Relaxed structures from a DFT study of Ti in place of Hf at the 180° domain wall on (100) in polar orthorhombic (Pca21) HfO2

They can include metastable forms and reference structures, such as a clean host or a free molecule. Learned potentials proposed many of the starting structures, and made any amorphous part.

The defect with the wall at one place (Hf63O128Ti), relaxed in r2SCAN+rVV10:
192
Lattice="5.0433 5.0175 0 -5.0433 5.0175 0 -0.0796 -0.0986 41.7542" pbc="T T T"
Hf 0.08 4.918 0.162
Hf 0.08 9.935 0.162
O -2.811 5.767 0.609
O 2.232 5.767 0.609
O -1.258 3.394 1.254
O -1.258 8.411 1.254
O 1.261 3.583 1.36
O 1.261 8.601 1.36
O -0.49 0.776 1.943
O -0.49 5.794 1.943
Hf -2.421 4.874 2.432
Hf 2.622 4.875 2.432
Hf 0.054 2.553 2.774
Hf 0.053 7.57 2.774
O -3.098 6.611 3.244
O 1.946 6.611 3.243
O -1.184 3.929 3.851
O 3.86 3.929 3.851
O -3.711 3.912 3.98
O 1.332 3.912 3.98
O -0.605 1.572 4.531
O -0.605 6.59 4.531
Hf -2.451 2.548 5.038
Hf -2.451 7.565 5.038
Hf 0.074 4.875 5.388
Hf 0.074 9.892 5.388
O -3.125 5.852 5.887
O 1.918 5.852 5.887
O -1.189 3.503 6.447
O -1.189 8.52 6.447
O 1.332 3.506 6.597
O 1.332 8.523 6.597
O -0.603 0.834 7.153
O -0.603 5.852 7.153
Hf -2.448 4.876 7.657
Hf 2.595 4.876 7.657
Hf 0.075 2.547 8.003
Hf 0.075 7.565 8.003
O -3.121 6.592 8.508
O 1.923 6.592 8.508
O -1.188 3.916 9.061
O 3.856 3.916 9.061
O -3.71 3.921 9.204
O 1.333 3.922 9.205
O -0.589 1.58 9.788
O -0.589 6.597 9.788
Hf -2.446 2.549 10.273
Hf -2.447 7.568 10.273
Hf 0.082 4.874 10.618
Hf 0.083 9.891 10.617
O -3.091 5.826 11.102
O 1.952 5.825 11.104
O -1.195 3.528 11.68
O -1.194 8.544 11.681
O 1.325 3.481 11.792
O 1.326 8.499 11.791
O -0.496 0.787 12.456
O -0.499 5.808 12.457
Hf -2.454 4.889 12.881
Hf 2.591 4.885 12.881
Hf 0.101 2.567 13.213
Hf 0.108 7.584 13.213
O -2.827 6.73 13.607
O 2.229 6.729 13.606
O -3.812 4.127 14.35
O 1.23 4.127 14.349
O -1.292 3.795 14.35
O 3.752 3.786 14.351
O 0.232 1.712 15.093
O 0.244 6.73 15.093
Hf 2.353 2.566 15.487
Hf 2.359 7.584 15.487
Hf -0.128 4.889 15.819
Hf 4.913 4.885 15.819
O -2.082 5.809 16.242
O 2.957 5.805 16.244
O 1.134 3.481 16.907
O 1.136 8.498 16.906
O -1.388 3.528 17.021
O -1.389 8.545 17.021
O 0.51 0.808 17.595
O 0.51 5.825 17.596
Hf -2.665 4.874 18.083
Hf 2.377 4.872 18.083
Hf -0.136 2.55 18.426
Hf -0.137 7.565 18.426
O -1.992 6.595 18.914
O 3.054 6.592 18.913
O -3.917 3.921 19.489
O 1.127 3.921 19.493
O -1.396 3.913 19.643
O 3.647 3.91 19.646
O 0.543 1.572 20.188
O 0.544 6.591 20.187
Hf 2.382 2.546 20.701
Hf 2.385 7.563 20.696
Hf -0.132 4.879 21.045
Hf 4.909 4.875 21.037
O -1.971 5.858 21.551
O 3.07 5.854 21.552
O 1.126 3.506 22.097
O 1.13 8.529 22.089
O -1.391 3.507 22.262
O -1.396 8.535 22.272
O 0.557 0.84 22.794
O 0.553 5.856 22.802
Hf -2.656 4.882 23.322
Hf 2.383 4.88 23.323
Hf -0.149 2.523 23.646
Hf -0.123 7.584 23.662
O 3.056 6.602 24.149
O -1.974 6.604 24.178
O 1.136 3.847 24.708
O -3.904 3.898 24.686
O -1.388 3.914 24.871
O 3.696 3.958 24.917
O 0.518 1.44 25.436
O 0.575 6.546 25.386
Hf -2.677 2.556 25.913
Hf 2.426 2.567 25.935
Hf -0.138 4.873 26.258
Ti 4.886 4.947 26.278
O 3.144 5.849 26.748
O -1.936 5.875 26.782
O 1.069 8.593 27.241
O 1.107 3.493 27.304
O -1.431 3.508 27.476
O -1.408 8.532 27.464
O 0.502 0.822 27.972
O 0.604 5.887 27.979
Hf -2.696 4.886 28.499
Hf 2.404 4.876 28.511
Hf -0.148 7.569 28.836
Hf -0.152 2.545 28.857
O -1.983 6.584 29.361
O 3.071 6.578 29.377
O -3.932 3.904 29.895
O 1.116 3.916 29.904
O -1.411 3.914 30.073
O 3.639 3.913 30.076
O 0.552 1.553 30.596
O 0.535 6.583 30.606
Hf -2.672 2.543 31.127
Hf 2.378 2.545 31.125
Hf -0.147 4.877 31.464
Hf 4.897 4.876 31.471
O -1.982 5.856 31.984
O 3.065 5.857 31.985
O 1.113 3.506 32.521
O 1.113 8.527 32.521
O -1.409 3.505 32.688
O -1.407 8.523 32.688
O 0.54 0.84 33.228
O 0.541 5.857 33.228
Hf -2.666 4.876 33.743
Hf 2.376 4.875 33.744
Hf -0.149 2.545 34.086
Hf -0.148 7.561 34.087
O -1.983 6.584 34.601
O 3.059 6.583 34.602
O -3.929 3.912 35.141
O 1.114 3.912 35.142
O -1.407 3.918 35.3
O 3.636 3.918 35.3
O 0.534 1.566 35.855
O 0.534 6.583 35.856
Hf -2.669 2.546 36.359
Hf 2.374 2.546 36.359
Hf -0.145 4.874 36.708
Hf 4.898 4.874 36.707
O -1.988 5.85 37.218
O 3.055 5.85 37.218
O 1.115 3.51 37.764
O 1.115 8.527 37.764
O -1.412 3.492 37.896
O -1.412 8.51 37.896
O 0.503 0.811 38.501
O 0.503 5.829 38.502
Hf -2.649 4.868 38.973
Hf 2.395 4.868 38.973
Hf -0.175 2.546 39.315
Hf -0.175 7.564 39.314
O -2.106 6.644 39.804
O 2.938 6.644 39.804
O -3.857 3.837 40.385
O 1.186 3.838 40.385
O -1.338 4.027 40.493
O 3.705 4.027 40.493
O 0.216 1.653 41.137
O 0.215 6.671 41.137
Hf -2.676 2.503 41.585
Hf 2.368 2.503 41.585

The defect with the wall at one place (Hf63O128Ti), relaxed in r2SCAN+rVV10:
192
Lattice="5.0433 5.0175 0 -5.0433 5.0175 0 -0.0796 -0.0986 41.7542" pbc="T T T"
Hf -4.947 4.925 0.169
Hf 0.096 4.925 0.169
O -2.797 5.775 0.615
O 2.246 5.775 0.615
O -1.243 3.401 1.26
O -1.243 8.418 1.26
O 1.276 3.59 1.368
O 1.276 8.608 1.368
O -0.476 0.784 1.948
O -0.476 5.801 1.948
Hf -2.407 4.882 2.439
Hf 2.636 4.882 2.439
Hf 0.067 2.559 2.78
Hf 0.066 7.577 2.78
O -3.086 6.617 3.25
O 1.957 6.617 3.25
O -1.171 3.935 3.856
O 3.872 3.935 3.856
O -3.699 3.918 3.989
O 1.345 3.918 3.988
O -0.596 1.578 4.534
O -0.596 6.595 4.534
Hf -2.439 2.554 5.045
Hf -2.439 7.572 5.046
Hf 0.084 4.882 5.393
Hf 0.084 9.9 5.394
O -3.119 5.862 5.896
O 1.923 5.862 5.896
O -1.179 3.51 6.451
O -1.179 8.527 6.45
O 1.343 3.516 6.61
O 1.343 8.534 6.611
O -0.603 0.845 7.149
O -0.603 5.861 7.149
Hf -2.438 4.883 7.665
Hf 2.604 4.884 7.665
Hf 0.079 2.553 8.009
Hf 0.081 7.568 8.008
O -3.129 6.587 8.522
O 1.917 6.589 8.522
O -1.18 3.922 9.064
O 3.864 3.922 9.06
O -3.701 3.917 9.232
O 1.342 3.92 9.23
O -0.608 1.571 9.767
O -0.61 6.59 9.765
Hf -2.44 2.551 10.288
Hf -2.442 7.568 10.283
Hf 0.078 4.887 10.629
Hf 0.081 9.901 10.621
O -3.131 5.864 11.145
O 1.91 5.868 11.144
O -1.179 3.516 11.678
O -1.183 8.539 11.669
O 1.337 3.514 11.849
O 1.342 8.542 11.859
O -0.615 0.85 12.379
O -0.61 5.865 12.387
Hf -2.438 4.888 12.91
Hf 2.602 4.889 12.909
Hf 0.096 2.53 13.232
Hf 0.069 7.591 13.248
O -3.111 6.609 13.738
O 1.92 6.611 13.767
O -1.19 3.853 14.294
O 3.849 3.903 14.271
O 1.334 3.923 14.457
O -3.75 3.966 14.505
O -0.57 1.447 15.024
O -0.629 6.553 14.973
Hf -2.481 2.575 15.521
Hf -2.419 7.582 15.499
Hf 0.084 4.88 15.845
Ti -4.937 4.958 15.869
O -3.197 5.857 16.336
O 1.882 5.883 16.37
O -1.124 8.601 16.83
O -1.161 3.5 16.891
O 1.376 3.515 17.061
O 1.354 8.54 17.051
O -0.553 0.829 17.564
O -0.655 5.894 17.571
Hf -2.456 4.884 18.099
Hf 2.641 4.893 18.087
Hf 0.099 2.553 18.445
Hf 0.094 7.579 18.424
O 1.933 6.595 18.948
O -3.12 6.59 18.962
O -1.171 3.925 19.493
O 3.878 3.913 19.484
O -3.694 3.924 19.659
O 1.356 3.926 19.655
O -0.598 1.565 20.192
O -0.582 6.595 20.202
Hf -2.433 2.554 20.711
Hf -2.426 7.57 20.713
Hf -4.947 4.884 21.06
Hf 0.096 4.885 21.052
O -3.108 5.858 21.566
O 1.939 5.858 21.565
O -1.167 3.515 22.11
O -1.167 8.536 22.11
O 1.354 3.509 22.261
O 1.352 8.527 22.262
O -0.573 0.837 22.839
O -0.574 5.853 22.839
Hf -2.427 4.881 23.328
Hf 2.615 4.882 23.328
Hf 0.102 2.558 23.671
Hf 0.101 7.573 23.672
O -3.074 6.622 24.158
O 1.968 6.622 24.158
O -1.176 3.903 24.734
O 3.867 3.903 24.733
O -3.7 3.949 24.847
O 1.343 3.949 24.847
O -0.481 1.623 25.51
O -0.481 6.641 25.511
Hf -2.436 2.543 25.936
Hf -2.436 7.56 25.936
Hf -4.921 4.864 26.267
Hf 0.122 4.864 26.268
O -2.804 5.718 26.662
O 2.239 5.718 26.661
O 1.247 3.303 27.405
O -1.275 3.639 27.404
O 1.247 8.321 27.405
O -1.275 8.657 27.404
O 0.254 0.701 28.148
O 0.254 5.718 28.148
Hf -2.672 4.864 28.543
Hf 2.372 4.864 28.542
Hf -0.114 2.543 28.874
Hf -0.114 7.56 28.874
O -2.07 6.641 29.298
O 2.973 6.641 29.298
O -3.894 3.949 29.963
O 1.15 3.949 29.963
O -1.374 3.903 30.074
O 3.67 3.903 30.074
O 0.522 1.605 30.652
O 0.522 6.622 30.652
Hf -2.651 2.557 31.138
Hf 2.392 2.557 31.138
Hf -0.123 4.881 31.482
Hf 4.92 4.881 31.482
O -1.981 5.85 31.967
O 3.062 5.85 31.967
O 1.14 3.508 32.55
O 1.14 8.526 32.55
O -1.383 3.514 32.693
O -1.383 8.531 32.693
O 0.55 0.838 33.247
O 0.549 5.855 33.247
Hf -2.647 4.882 33.752
Hf 2.397 4.882 33.752
Hf -0.124 2.553 34.098
Hf -0.124 7.571 34.098
O -1.97 6.596 34.602
O 3.074 6.596 34.602
O -3.905 3.924 35.157
O 1.138 3.924 35.157
O -1.384 3.927 35.307
O 3.659 3.927 35.307
O 0.551 1.578 35.867
O 0.552 6.595 35.867
Hf -2.648 2.555 36.367
Hf 2.395 2.555 36.367
Hf -0.124 4.882 36.716
Hf 4.919 4.882 36.716
O -1.97 5.857 37.223
O 3.073 5.857 37.223
O 1.136 3.517 37.774
O 1.136 8.534 37.774
O -1.392 3.501 37.902
O -1.392 8.518 37.902
O 0.521 0.818 38.51
O 0.521 5.836 38.51
Hf -2.63 4.876 38.98
Hf 2.413 4.876 38.98
Hf -0.157 2.554 39.322
Hf -0.157 7.572 39.322
O -2.088 6.653 39.811
O 2.955 6.653 39.811
O -3.84 3.846 40.392
O 1.204 3.846 40.392
O -1.32 4.035 40.499
O 3.723 4.035 40.499
O 0.232 1.661 41.144
O 0.232 6.679 41.144
Hf -2.66 2.51 41.591
Hf 2.384 2.51 41.591

The defect with the wall at one place (Hf63O128Ti), relaxed in r2SCAN+rVV10:
192
Lattice="5.0433 5.0175 0 -5.0433 5.0175 0 -0.0796 -0.0986 41.7542" pbc="T T T"
Hf 0.079 4.918 0.167
Hf 0.079 9.936 0.167
O -2.812 5.768 0.613
O 2.232 5.768 0.613
O -1.259 3.394 1.258
O -1.259 8.412 1.258
O 1.26 3.584 1.365
O 1.26 8.601 1.365
O -0.491 0.777 1.947
O -0.491 5.794 1.947
Hf -2.423 4.875 2.436
Hf 2.621 4.875 2.436
Hf 0.051 2.553 2.778
Hf 0.051 7.571 2.778
O -3.1 6.611 3.248
O 1.943 6.611 3.248
O -1.187 3.929 3.855
O 3.857 3.929 3.855
O -3.714 3.913 3.984
O 1.329 3.913 3.984
O -0.608 1.572 4.534
O -0.608 6.59 4.535
Hf -2.454 2.548 5.042
Hf -2.454 7.566 5.042
Hf 0.071 4.875 5.392
Hf 0.071 9.893 5.392
O -3.128 5.852 5.891
O 1.915 5.852 5.891
O -1.192 3.503 6.451
O -1.192 8.521 6.451
O 1.329 3.506 6.601
O 1.329 8.523 6.601
O -0.606 0.835 7.157
O -0.606 5.852 7.157
Hf -2.451 4.876 7.661
Hf 2.593 4.877 7.661
Hf 0.072 2.547 8.007
Hf 0.072 7.565 8.007
O -3.123 6.593 8.511
O 1.92 6.592 8.511
O -1.19 3.916 9.065
O 3.853 3.917 9.065
O -3.713 3.922 9.208
O 1.33 3.922 9.208
O -0.591 1.58 9.791
O -0.592 6.597 9.791
Hf -2.449 2.55 10.277
Hf -2.449 7.568 10.277
Hf 0.08 4.874 10.622
Hf 0.08 9.891 10.622
O -3.093 5.826 11.106
O 1.95 5.825 11.107
O -1.198 3.528 11.684
O -1.196 8.544 11.685
O 1.322 3.481 11.795
O 1.324 8.499 11.794
O -0.498 0.788 12.461
O -0.5 5.808 12.461
Hf -2.456 4.891 12.885
Hf 2.589 4.885 12.885
Hf 0.099 2.569 13.218
Hf 0.107 7.583 13.217
O -2.829 6.731 13.612
O 2.228 6.73 13.609
O -1.293 3.796 14.356
O 3.75 3.786 14.357
O -3.814 4.128 14.351
O 1.228 4.128 14.352
O 0.229 1.712 15.098
O 0.247 6.734 15.098
Hf 2.35 2.567 15.494
Hf 2.359 7.583 15.491
Hf -0.127 4.894 15.827
Hf 4.911 4.883 15.819
O -2.08 5.811 16.25
O 2.956 5.803 16.25
O 1.131 3.483 16.91
O 1.138 8.506 16.905
O -1.385 3.527 17.027
O -1.39 8.552 17.036
O 0.516 0.811 17.593
O 0.51 5.828 17.604
Hf -2.666 4.88 18.095
Hf 2.373 4.876 18.094
Hf -0.151 2.529 18.418
Hf -0.125 7.591 18.437
O -1.995 6.617 18.924
O 3.033 6.615 18.891
O -3.91 3.915 19.482
O 1.134 3.855 19.493
O -1.39 3.913 19.638
O 3.693 3.958 19.683
O 0.505 1.451 20.211
O 0.564 6.558 20.164
Hf 2.426 2.569 20.703
Hf 2.366 7.572 20.683
Hf -0.135 4.872 21.028
Ti 4.895 4.943 21.044
O 3.138 5.846 21.509
O -1.941 5.872 21.543
O 1.078 8.586 22.02
O 1.113 3.489 22.078
O -1.424 3.509 22.243
O -1.4 8.532 22.229
O 0.502 0.816 22.742
O 0.602 5.881 22.752
Hf -2.69 4.885 23.269
Hf 2.409 4.877 23.278
Hf -0.145 2.543 23.625
Hf -0.141 7.571 23.605
O -1.978 6.584 24.129
O 3.074 6.58 24.143
O -3.925 3.906 24.667
O 1.124 3.918 24.674
O -1.405 3.914 24.841
O 3.646 3.914 24.843
O 0.557 1.554 25.364
O 0.541 6.585 25.375
Hf -2.666 2.543 25.895
Hf 2.385 2.546 25.893
Hf -0.14 4.878 26.231
Hf 4.903 4.877 26.24
O -1.974 5.858 26.753
O 3.073 5.858 26.754
O 1.12 3.506 27.289
O 1.12 8.527 27.29
O -1.402 3.508 27.458
O -1.401 8.526 27.458
O 0.549 0.842 27.993
O 0.55 5.858 27.994
Hf -2.66 4.878 28.512
Hf 2.381 4.877 28.513
Hf -0.14 2.546 28.854
Hf -0.14 7.561 28.855
O -1.973 6.581 29.372
O 3.07 6.581 29.372
O -3.923 3.913 29.908
O 1.12 3.913 29.909
O -1.401 3.914 30.076
O 3.642 3.914 30.076
O 0.548 1.564 30.613
O 0.548 6.581 30.614
Hf -2.661 2.544 31.131
Hf 2.382 2.544 31.131
Hf -0.14 4.877 31.474
Hf 4.903 4.877 31.473
O -1.975 5.856 31.989
O 3.068 5.856 31.989
O 1.12 3.508 32.528
O 1.12 8.525 32.528
O -1.401 3.506 32.692
O -1.401 8.523 32.692
O 0.545 0.839 33.235
O 0.545 5.856 33.235
Hf -2.662 4.876 33.749
Hf 2.382 4.876 33.749
Hf -0.143 2.545 34.092
Hf -0.143 7.562 34.092
O -1.98 6.585 34.606
O 3.064 6.585 34.606
O -3.924 3.913 35.147
O 1.119 3.913 35.147
O -1.402 3.919 35.305
O 3.641 3.919 35.305
O 0.538 1.567 35.861
O 0.538 6.584 35.861
Hf -2.665 2.547 36.364
Hf 2.378 2.547 36.364
Hf -0.142 4.875 36.712
Hf 4.902 4.875 36.712
O -1.985 5.851 37.222
O 3.058 5.851 37.222
O 1.118 3.51 37.769
O 1.118 8.528 37.769
O -1.409 3.493 37.9
O -1.409 8.511 37.9
O 0.505 0.812 38.506
O 0.505 5.83 38.506
Hf -2.647 4.869 38.977
Hf 2.396 4.869 38.977
Hf -0.174 2.547 39.319
Hf -0.174 7.564 39.319
O -2.105 6.646 39.809
O 2.939 6.645 39.809
O -3.857 3.838 40.389
O 1.186 3.838 40.389
O -1.338 4.028 40.497
O 3.706 4.028 40.497
O 0.216 1.654 41.142
O 0.216 6.671 41.142
Hf -2.676 2.504 41.589
Hf 2.367 2.504 41.589

The defect with the wall at one place (Hf63O128Ti), relaxed in r2SCAN+rVV10:
192
Lattice="5.0433 5.0175 0 -5.0433 5.0175 0 -0.0796 -0.0986 41.7542" pbc="T T T"
Hf 0.081 4.918 0.167
Hf 0.081 9.936 0.167
O -2.812 5.768 0.613
O 2.231 5.768 0.613
O -1.259 3.394 1.258
O -1.259 8.412 1.258
O 1.26 3.583 1.365
O 1.26 8.601 1.365
O -0.492 0.777 1.946
O -0.492 5.795 1.946
Hf -2.423 4.875 2.437
Hf 2.62 4.876 2.436
Hf 0.05 2.553 2.778
Hf 0.05 7.571 2.778
O -3.102 6.611 3.249
O 1.941 6.611 3.248
O -1.188 3.929 3.855
O 3.855 3.929 3.855
O -3.715 3.913 3.986
O 1.328 3.913 3.986
O -0.611 1.572 4.533
O -0.611 6.59 4.533
Hf -2.456 2.548 5.043
Hf -2.456 7.566 5.044
Hf 0.068 4.876 5.392
Hf 0.068 9.893 5.392
O -3.134 5.855 5.894
O 1.909 5.855 5.894
O -1.196 3.504 6.452
O -1.196 8.522 6.452
O 1.326 3.509 6.607
O 1.326 8.526 6.607
O -0.615 0.838 7.152
O -0.615 5.855 7.152
Hf -2.454 4.878 7.663
Hf 2.589 4.878 7.663
Hf 0.066 2.547 8.008
Hf 0.066 7.565 8.009
O -3.137 6.588 8.519
O 1.907 6.588 8.518
O -1.195 3.918 9.066
O 3.848 3.918 9.066
O -3.717 3.92 9.222
O 1.326 3.919 9.222
O -0.613 1.571 9.775
O -0.613 6.588 9.775
Hf -2.456 2.548 10.281
Hf -2.456 7.566 10.281
Hf 0.07 4.878 10.626
Hf 0.07 9.896 10.627
O -3.129 5.852 11.135
O 1.913 5.852 11.134
O -1.194 3.51 11.683
O -1.194 8.528 11.684
O 1.327 3.503 11.829
O 1.327 8.521 11.829
O -0.596 0.829 12.412
O -0.596 5.846 12.412
Hf -2.452 4.876 12.898
Hf 2.59 4.875 12.898
Hf 0.076 2.553 13.243
Hf 0.077 7.568 13.241
O -3.098 6.617 13.731
O 1.947 6.617 13.728
O -1.202 3.897 14.306
O 3.842 3.899 14.305
O -3.722 3.944 14.414
O 1.318 3.946 14.415
O -0.505 1.617 15.082
O -0.498 6.642 15.082
Hf -2.46 2.535 15.506
Hf -2.458 7.558 15.506
Hf -4.941 4.856 15.831
Hf 0.095 4.861 15.843
O -2.808 5.712 16.232
O 2.213 5.71 16.234
O 1.222 3.296 16.969
O -1.294 3.625 16.979
O 1.227 8.322 16.971
O -1.299 8.662 16.982
O 0.248 0.697 17.705
O 0.229 5.715 17.722
Hf -2.694 4.867 18.119
Hf 2.345 4.859 18.116
Hf -0.144 2.518 18.431
Hf -0.125 7.58 18.45
O 2.946 6.646 18.839
O -2.09 6.658 18.873
O -3.918 3.948 19.528
O 1.133 3.882 19.526
O -1.391 3.891 19.636
O 3.692 3.939 19.677
O 0.476 1.478 20.232
O 0.532 6.586 20.19
Hf 2.417 2.571 20.707
Hf 2.361 7.569 20.688
Hf -0.139 4.868 21.03
Ti 4.902 4.932 21.039
O 3.121 5.835 21.49
O -1.959 5.861 21.522
O 1.084 8.575 22.038
O 1.115 3.484 22.089
O -1.421 3.509 22.242
O -1.394 8.533 22.224
O 0.493 0.806 22.741
O 0.592 5.872 22.757
Hf -2.69 4.881 23.268
Hf 2.409 4.875 23.275
Hf -0.142 2.541 23.625
Hf -0.137 7.571 23.605
O -1.982 6.587 24.119
O 3.07 6.581 24.136
O -3.921 3.908 24.672
O 1.128 3.918 24.676
O -1.401 3.912 24.84
O 3.649 3.912 24.84
O 0.558 1.553 25.363
O 0.542 6.585 25.376
Hf -2.663 2.542 25.894
Hf 2.388 2.545 25.89
Hf -0.135 4.876 26.23
Hf 4.908 4.874 26.239
O -1.972 5.856 26.749
O 3.076 5.856 26.751
O 1.124 3.503 27.289
O 1.124 8.524 27.291
O -1.398 3.506 27.457
O -1.396 8.524 27.456
O 0.553 0.84 27.992
O 0.553 5.856 27.993
Hf -2.656 4.876 28.511
Hf 2.385 4.875 28.511
Hf -0.136 2.544 28.852
Hf -0.135 7.559 28.854
O -1.968 6.58 29.37
O 3.074 6.58 29.37
O -3.918 3.912 29.907
O 1.125 3.912 29.908
O -1.396 3.913 30.074
O 3.647 3.912 30.074
O 0.553 1.562 30.612
O 0.552 6.58 30.613
Hf -2.657 2.543 31.129
Hf 2.386 2.543 31.13
Hf -0.136 4.875 31.472
Hf 4.908 4.876 31.471
O -1.97 5.855 31.988
O 3.073 5.855 31.988
O 1.124 3.506 32.527
O 1.124 8.524 32.526
O -1.397 3.505 32.69
O -1.397 8.522 32.691
O 0.549 0.838 33.233
O 0.549 5.856 33.234
Hf -2.657 4.875 33.747
Hf 2.386 4.875 33.747
Hf -0.139 2.543 34.091
Hf -0.139 7.561 34.091
O -1.975 6.584 34.605
O 3.068 6.584 34.605
O -3.92 3.912 35.145
O 1.123 3.912 35.146
O -1.398 3.918 35.304
O 3.645 3.918 35.304
O 0.542 1.566 35.859
O 0.542 6.583 35.859
Hf -2.662 2.546 36.363
Hf 2.382 2.546 36.363
Hf -0.138 4.874 36.711
Hf 4.905 4.874 36.711
O -1.982 5.85 37.222
O 3.061 5.85 37.222
O 1.121 3.51 37.768
O 1.121 8.527 37.768
O -1.406 3.493 37.899
O -1.406 8.511 37.899
O 0.508 0.812 38.505
O 0.508 5.829 38.505
Hf -2.644 4.869 38.977
Hf 2.399 4.869 38.977
Hf -0.171 2.547 39.318
Hf -0.172 7.564 39.318
O -2.103 6.645 39.808
O 2.941 6.645 39.808
O -3.855 3.838 40.389
O 1.188 3.838 40.389
O -1.335 4.028 40.497
O 3.708 4.028 40.497
O 0.218 1.654 41.141
O 0.217 6.671 41.141
Hf -2.675 2.504 41.588
Hf 2.368 2.503 41.588

The defect with the wall at one place (Hf63O128Ti), relaxed in r2SCAN+rVV10:
192
Lattice="5.0433 5.0175 0 -5.0433 5.0175 0 -0.0796 -0.0986 41.7542" pbc="T T T"
Hf 0.083 4.919 0.166
Hf 0.083 9.937 0.166
O -2.808 5.77 0.613
O 2.235 5.77 0.613
O -1.255 3.396 1.258
O -1.255 8.414 1.258
O 1.265 3.585 1.365
O 1.265 8.603 1.365
O -0.487 0.779 1.946
O -0.488 5.797 1.946
Hf -2.419 4.878 2.436
Hf 2.625 4.878 2.436
Hf 0.055 2.555 2.778
Hf 0.055 7.573 2.778
O -3.097 6.613 3.249
O 1.946 6.613 3.249
O -1.182 3.932 3.855
O 3.861 3.932 3.855
O -3.71 3.915 3.986
O 1.333 3.915 3.986
O -0.606 1.575 4.533
O -0.607 6.593 4.533
Hf -2.45 2.552 5.044
Hf -2.45 7.569 5.044
Hf 0.073 4.879 5.392
Hf 0.073 9.897 5.392
O -3.13 5.86 5.895
O 1.913 5.86 5.895
O -1.19 3.508 6.451
O -1.19 8.526 6.451
O 1.332 3.514 6.608
O 1.332 8.531 6.608
O -0.612 0.842 7.15
O -0.611 5.86 7.15
Hf -2.45 4.883 7.664
Hf 2.594 4.883 7.664
Hf 0.07 2.551 8.008
Hf 0.07 7.569 8.008
O -3.135 6.59 8.52
O 1.908 6.59 8.52
O -1.191 3.923 9.065
O 3.852 3.923 9.065
O -3.713 3.922 9.226
O 1.33 3.922 9.226
O -0.615 1.574 9.769
O -0.615 6.591 9.769
Hf -2.452 2.553 10.283
Hf -2.452 7.571 10.283
Hf 0.07 4.884 10.626
Hf 0.07 9.902 10.627
O -3.135 5.863 11.14
O 1.907 5.863 11.139
O -1.192 3.516 11.683
O -1.191 8.533 11.683
O 1.33 3.513 11.841
O 1.33 8.531 11.841
O -0.611 0.846 12.392
O -0.611 5.863 12.393
Hf -2.453 4.885 12.901
Hf 2.59 4.886 12.9
Hf 0.072 2.557 13.245
Hf 0.073 7.571 13.245
O -3.129 6.597 13.757
O 1.916 6.6 13.754
O -1.192 3.925 14.304
O 3.852 3.923 14.301
O -3.713 3.929 14.45
O 1.328 3.93 14.45
O -0.598 1.587 15.023
O -0.597 6.606 15.03
Hf -2.449 2.558 15.518
Hf -2.452 7.576 15.517
Hf -4.968 4.882 15.855
Hf 0.076 4.886 15.867
O 1.942 5.835 16.346
O -3.103 5.841 16.36
O -1.196 3.532 16.927
O -1.202 8.555 16.924
O 1.321 3.493 17.037
O 1.322 8.519 17.039
O -0.524 0.81 17.67
O -0.519 5.822 17.702
Hf -2.461 4.896 18.136
Hf 2.587 4.901 18.129
Hf 0.106 2.56 18.446
Hf 0.096 7.612 18.46
O 2.171 6.735 18.839
O -2.832 6.747 18.864
O -1.294 3.755 19.584
O 3.782 3.854 19.604
O -3.832 4.15 19.62
O 1.227 4.092 19.598
O 0.162 1.555 20.297
O 0.191 6.725 20.319
Hf 2.445 2.605 20.726
Hf 2.327 7.579 20.721
Hf -0.135 4.879 21.046
Ti 4.914 4.945 21.041
O 2.967 5.788 21.447
O -2.07 5.812 21.465
O 1.141 3.436 22.111
O 1.114 8.513 22.106
O -1.396 3.52 22.231
O -1.361 8.564 22.218
O 0.453 0.769 22.742
O 0.534 5.818 22.797
Hf -2.69 4.867 23.267
Hf 2.4 4.867 23.277
Hf -0.139 2.535 23.625
Hf -0.134 7.569 23.614
O -2.006 6.595 24.095
O 3.053 6.586 24.117
O -3.921 3.914 24.693
O 1.126 3.912 24.688
O -1.399 3.905 24.832
O 3.649 3.903 24.84
O 0.546 1.55 25.363
O 0.536 6.586 25.384
Hf -2.663 2.54 25.894
Hf 2.383 2.538 25.887
Hf -0.135 4.869 26.23
Hf -0.136 9.882 26.242
O -1.979 5.846 26.74
O 3.068 5.848 26.745
O 1.124 3.494 27.291
O 1.124 8.514 27.299
O -1.398 3.501 27.454
O -1.398 8.517 27.455
O 0.549 0.833 27.992
O 0.547 5.846 27.996
Hf -2.657 4.871 28.509
Hf 2.383 4.87 28.51
Hf -0.137 2.539 28.852
Hf -0.136 7.554 28.854
O -1.972 6.576 29.367
O 3.071 6.576 29.367
O -3.919 3.91 29.909
O 1.124 3.908 29.909
O -1.397 3.908 30.073
O 3.646 3.908 30.073
O 0.55 1.559 30.613
O 0.55 6.577 30.614
Hf -2.658 2.54 31.129
Hf 2.385 2.539 31.129
Hf -0.137 4.872 31.472
Hf 4.907 4.872 31.471
O -1.972 5.851 31.987
O 3.071 5.851 31.987
O 1.124 3.503 32.527
O 1.124 8.52 32.527
O -1.398 3.502 32.69
O -1.398 8.519 32.69
O 0.548 0.835 33.233
O 0.547 5.852 33.234
Hf -2.658 4.873 33.747
Hf 2.385 4.873 33.747
Hf -0.139 2.541 34.091
Hf -0.139 7.559 34.09
O -1.977 6.582 34.605
O 3.067 6.582 34.605
O -3.921 3.91 35.146
O 1.123 3.91 35.146
O -1.398 3.916 35.303
O 3.645 3.916 35.303
O 0.542 1.565 35.86
O 0.542 6.582 35.86
Hf -2.662 2.545 36.363
Hf 2.381 2.545 36.362
Hf -0.138 4.873 36.711
Hf 4.905 4.873 36.711
O -1.982 5.849 37.221
O 3.061 5.849 37.221
O 1.122 3.509 37.768
O 1.122 8.527 37.768
O -1.406 3.492 37.899
O -1.406 8.51 37.899
O 0.509 0.811 38.505
O 0.509 5.829 38.505
Hf -2.643 4.869 38.977
Hf 2.4 4.869 38.977
Hf -0.17 2.546 39.318
Hf -0.17 7.564 39.318
O -2.101 6.645 39.808
O 2.942 6.645 39.808
O -3.853 3.839 40.389
O 1.19 3.839 40.389
O -1.333 4.028 40.496
O 3.71 4.028 40.496
O 0.219 1.655 41.141
O 0.219 6.672 41.141
Hf -2.672 2.505 41.588
Hf 2.372 2.505 41.588
